Relaxed structures: Fm-3m Cs2SnCl6(110) on I-42d CuInSe2(110)

2 cells of Cs2SnCl6(110) on 3 of CuInSe2(110), with [1-10] along [1-11]; the film is strained by −2.2% and −2.6% in the plane and +1.9% along its normal. The learned potential PET-MAD placed the film on the substrate, for up to three pairs of terminations. DFT then relaxed up to 6 Å on each side of the interface, with the rest of the substrate held and the rest of the film rigid, and the same atoms of each slab alone.

The interface (60 Cl, 20 Cs, 33 Cu, 33 In, 66 Se and 10 Sn atoms), relaxed in r2SCAN+rVV10:
222
Lattice="7.1032 0 0 -0.067 20.0671 0 0 0 56" pbc="T T F"
Se 2.552 0.927 7.224
Se 0.162 7.616 7.224
Se 4.876 14.305 7.224
Se 4.715 4.078 7.391
Se 2.325 10.767 7.391
Se 7.038 17.456 7.391
Cu 2.667 3.074 8.112
In 5.195 6.515 8.095
Cu 0.277 9.763 8.112
In 2.805 13.204 8.095
Cu 4.99 16.452 8.112
In 0.415 19.893 8.095
Cu 3.309 0.126 9.333
Cu 0.919 6.815 9.333
Cu 5.632 13.504 9.333
Se 1.193 4.343 9.436
Se 5.906 11.032 9.436
Se 3.516 17.721 9.436
In 5.916 3.265 9.537
In 3.526 9.954 9.537
In 1.136 16.643 9.537
Se 5.732 0.689 9.668
Se 3.342 7.378 9.668
Se 0.952 14.067 9.668
Se 2.285 0.762 11.436
Se 6.998 7.451 11.436
Se 4.608 14.14 11.436
Cu 4.705 6.684 11.543
Cu 2.314 13.372 11.543
Cu 7.028 20.061 11.543
In 2.359 3.377 11.56
In -0.031 10.066 11.56
In 4.682 16.756 11.56
Se 4.801 4.273 11.694
Se 2.411 10.962 11.694
Se 0.021 17.651 11.694
Se 5.988 0.937 13.484
Se 3.598 7.626 13.484
Se 1.207 14.315 13.484
In 3.552 0 13.608
Cu 5.908 3.345 13.608
In 1.161 6.689 13.608
Cu 3.518 10.034 13.608
In 5.875 13.378 13.608
Cu 1.128 16.723 13.608
Se 1.099 4.08 13.731
Se 5.812 10.769 13.731
Se 3.422 17.458 13.731
Se 4.65 4.08 15.53
Se 2.26 10.769 15.53
Se 6.973 17.458 15.53
In 0 0 15.654
Cu 2.357 3.345 15.654
In 4.713 6.689 15.654
Cu -0.034 10.034 15.654
In 2.323 13.378 15.654
Cu 4.68 16.723 15.654
Se 2.436 0.937 15.777
Se 0.046 7.626 15.777
Se 4.759 14.315 15.777
Se 1.241 4.282 17.576
Se 5.954 10.971 17.576
Se 3.564 17.66 17.576
Cu 3.552 0 17.699
In 5.908 3.345 17.699
Cu 1.161 6.689 17.699
In 3.518 10.034 17.699
Cu 5.875 13.378 17.699
In 1.128 16.723 17.699
Se 5.845 0.735 17.823
Se 3.455 7.424 17.823
Se 1.065 14.113 17.823
Se 2.294 0.735 19.621
Se 7.007 7.424 19.621
Se 4.617 14.113 19.621
Cu 0 0 19.745
In 2.357 3.345 19.745
Cu 4.713 6.689 19.745
In -0.034 10.034 19.745
Cu 2.323 13.378 19.745
In 4.68 16.723 19.745
Se 4.793 4.282 19.869
Se 2.403 10.971 19.869
Se 0.012 17.66 19.869
Se 5.988 0.937 21.667
Se 3.598 7.626 21.667
Se 1.207 14.315 21.667
In 3.552 0 21.791
Cu 5.908 3.345 21.791
In 1.161 6.689 21.791
Cu 3.518 10.034 21.791
In 5.875 13.378 21.791
Cu 1.128 16.723 21.791
Se 1.099 4.08 21.914
Se 5.812 10.769 21.914
Se 3.422 17.458 21.914
Se 4.675 4.095 23.71
Se 2.252 10.757 23.704
Se 6.966 17.463 23.679
Cu 2.393 3.332 23.82
In 4.706 6.714 23.848
In 2.294 13.355 23.834
In 7.014 20.064 23.834
Se 0.033 7.671 23.939
Cu 7.03 10.102 23.904
Cu 4.676 16.705 23.855
Se 2.424 0.925 23.96
Se 4.737 14.287 24
Se 1.24 4.405 25.637
Se 3.569 17.781 25.717
In 1.19 16.735 25.813
In 5.983 3.373 25.871
Cu 1.043 6.831 25.943
In 3.525 10.083 25.897
Se 5.953 11.015 25.866
Se 0.941 14.143 25.932
Se 5.804 0.764 25.982
Se 3.414 7.465 25.99
Cu 3.427 0.189 26.052
Cu 5.642 13.465 26.137
In 2.681 2.986 27.2
Cu 5.111 6.499 27.291
Cu 2.64 13.271 27.281
Cu 0.281 19.842 27.336
In 4.984 16.385 27.352
In 0.11 9.674 27.755
Se 4.785 4.245 28.014
Se 2.344 11.031 27.993
Se 0.067 17.574 27.977
Se 2.345 0.688 28.102
Se 0.081 7.175 28.056
Se 4.604 14.058 28.221
Cl 5.396 9.726 30.024
Cl 4.904 19.148 30.464
Cl 1.663 9.264 30.698
Cl 1.331 19.119 30.717
Cs 3.311 12.051 31.799
Cl 6.571 6.906 31.961
Cs 3.115 1.616 32.145
Sn 6.782 9.341 32.085
Cl 6.649 1.55 32.234
Cs 3.086 6.602 32.154
Cl 6.902 11.778 32.24
Sn 6.57 19.157 32.238
Cs 3.046 16.68 32.273
Cl 6.561 16.701 32.297
Cl 4.803 9.367 33.527
Cl 1.159 9.14 34.028
Cl 4.803 19.198 33.952
Cl 1.362 4.178 34.118
Cl 4.811 4.174 34.121
Cl 1.359 14.207 34.128
Cl 1.139 19.191 34.066
Cl 4.808 14.199 34.153
Cs 6.633 1.606 35.876
Cl 3.084 1.729 35.854
Sn 3.085 4.165 35.877
Cl 3.081 6.612 35.858
Cs 6.604 6.724 35.854
Cs 6.611 11.645 35.863
Cl 3.061 11.748 35.853
Sn 3.059 14.185 35.884
Cl 3.058 16.63 35.894
Cs 6.597 16.734 35.911
Cl 1.366 4.16 37.619
Cl 4.807 4.161 37.619
Cl 1.332 14.193 37.619
Cl 4.773 14.194 37.619
Cl 1.238 9.176 37.833
Cl 4.901 9.175 37.833
Cl 1.205 19.209 37.833
Cl 4.867 19.209 37.833
Cl 6.653 1.588 39.577
Cs 3.096 1.673 39.578
Cs 3.076 6.645 39.58
Cl 6.622 6.731 39.58
Sn 6.621 9.176 39.579
Cl 6.62 11.621 39.577
Cs 3.062 11.707 39.578
Cs 3.043 16.679 39.58
Cl 6.588 16.765 39.58
Sn 6.588 19.21 39.579
Cl 1.238 9.177 41.325
Cl 4.901 9.177 41.325
Cl 1.205 19.211 41.325
Cl 4.867 19.21 41.325
Cl 1.366 4.158 41.539
Cl 4.807 4.159 41.539
Cl 1.333 14.192 41.539
Cl 4.773 14.193 41.539
Cs 6.646 1.605 43.302
Cl 3.086 1.714 43.291
Sn 3.086 4.16 43.277
Cl 3.083 6.604 43.29
Cs 6.632 6.713 43.3
Cs 6.613 11.639 43.302
Cl 3.053 11.748 43.291
Sn 3.052 14.194 43.277
Cl 3.05 16.637 43.29
Cs 6.598 16.746 43.3
Cl 1.371 4.16 45.04
Cl 4.799 4.157 45.04
Cl 1.337 14.194 45.04
Cl 4.766 14.191 45.04
Cl 1.222 9.173 45.289
Cl 4.912 9.171 45.286
Cl 1.188 19.207 45.289
Cl 4.879 19.204 45.286
Cs 3.099 1.618 46.969
Cl 6.651 1.595 47.014
Cs 3.076 6.697 46.979
Cl 6.62 6.718 47.019
Cl 6.618 11.629 47.014
Cs 3.065 11.651 46.969
Cs 3.042 16.731 46.979
Cl 6.587 16.751 47.019
Sn 6.621 9.174 47.082
Sn 6.587 19.208 47.082
Cl 1.264 9.175 48.751
Cl 4.872 9.177 48.751
Cl 1.231 19.208 48.751
Cl 4.839 19.211 48.751

The strained slab of Fm-3m Cs2SnCl6(110) alone (60 Cl, 20 Cs and 10 Sn atoms), relaxed in r2SCAN+rVV10:
90
Lattice="7.1032 0 0 -0.067 20.0671 0 0 0 32" pbc="T T F"
Cl 1.284 9.172 6.842
Cl 4.872 9.172 6.843
Cl 1.251 19.208 6.843
Cl 4.84 19.207 6.843
Sn 6.63 9.17 8.501
Sn 6.597 19.205 8.502
Cs 3.112 1.606 8.636
Cl 6.663 1.596 8.592
Cs 3.082 6.702 8.627
Cl 6.632 6.713 8.585
Cs 3.077 11.638 8.635
Cl 6.628 11.628 8.59
Cs 3.049 16.737 8.626
Cl 6.599 16.747 8.585
Cl 1.234 9.17 10.306
Cl 4.925 9.168 10.307
Cl 1.201 19.204 10.308
Cl 4.891 19.202 10.308
Cl 1.378 4.155 10.549
Cl 4.815 4.157 10.549
Cl 1.345 14.189 10.548
Cl 4.782 14.19 10.548
Cs 6.654 1.593 12.278
Cl 3.1 1.713 12.294
Sn 3.097 4.157 12.302
Cl 3.094 6.6 12.293
Cs 6.644 6.718 12.282
Cs 6.62 11.627 12.274
Cl 3.066 11.746 12.294
Sn 3.064 14.19 12.302
Cl 3.06 16.633 12.293
Cs 6.61 16.75 12.28
Cl 1.377 4.156 14.041
Cl 4.817 4.157 14.042
Cl 1.343 14.19 14.041
Cl 4.784 14.19 14.042
Cl 1.249 9.172 14.255
Cl 4.912 9.171 14.255
Cl 1.215 19.206 14.255
Cl 4.878 19.205 14.255
Cl 6.664 1.584 16
Cs 3.107 1.67 16
Cs 3.087 6.641 16.002
Cl 6.633 6.727 16.003
Sn 6.632 9.172 16.001
Cl 6.631 11.617 16
Cs 3.073 11.703 16
Cs 3.054 16.675 16.002
Cl 6.599 16.761 16.003
Sn 6.598 19.206 16.001
Cl 1.249 9.174 17.748
Cl 4.912 9.173 17.747
Cl 1.216 19.207 17.748
Cl 4.878 19.206 17.747
Cl 1.377 4.155 17.961
Cl 4.817 4.155 17.961
Cl 1.343 14.188 17.961
Cl 4.784 14.189 17.961
Cs 6.657 1.602 19.724
Cl 3.097 1.711 19.713
Sn 3.096 4.157 19.7
Cl 3.094 6.6 19.712
Cs 6.643 6.709 19.723
Cs 6.624 11.635 19.724
Cl 3.063 11.744 19.713
Sn 3.063 14.19 19.7
Cl 3.061 16.634 19.712
Cs 6.609 16.742 19.723
Cl 1.381 4.156 21.462
Cl 4.81 4.154 21.463
Cl 1.348 14.19 21.462
Cl 4.777 14.187 21.463
Cl 1.232 9.17 21.712
Cl 4.923 9.167 21.709
Cl 1.199 19.203 21.712
Cl 4.89 19.201 21.709
Cs 3.11 1.614 23.392
Cl 6.662 1.592 23.436
Cs 3.087 6.694 23.401
Cl 6.631 6.714 23.441
Cs 3.076 11.648 23.392
Cl 6.629 11.625 23.436
Cs 3.053 16.727 23.401
Cl 6.597 16.748 23.441
Sn 6.632 9.17 23.505
Sn 6.598 19.204 23.505
Cl 1.275 9.171 25.174
Cl 4.883 9.174 25.174
Cl 1.241 19.205 25.174
Cl 4.849 19.207 25.174
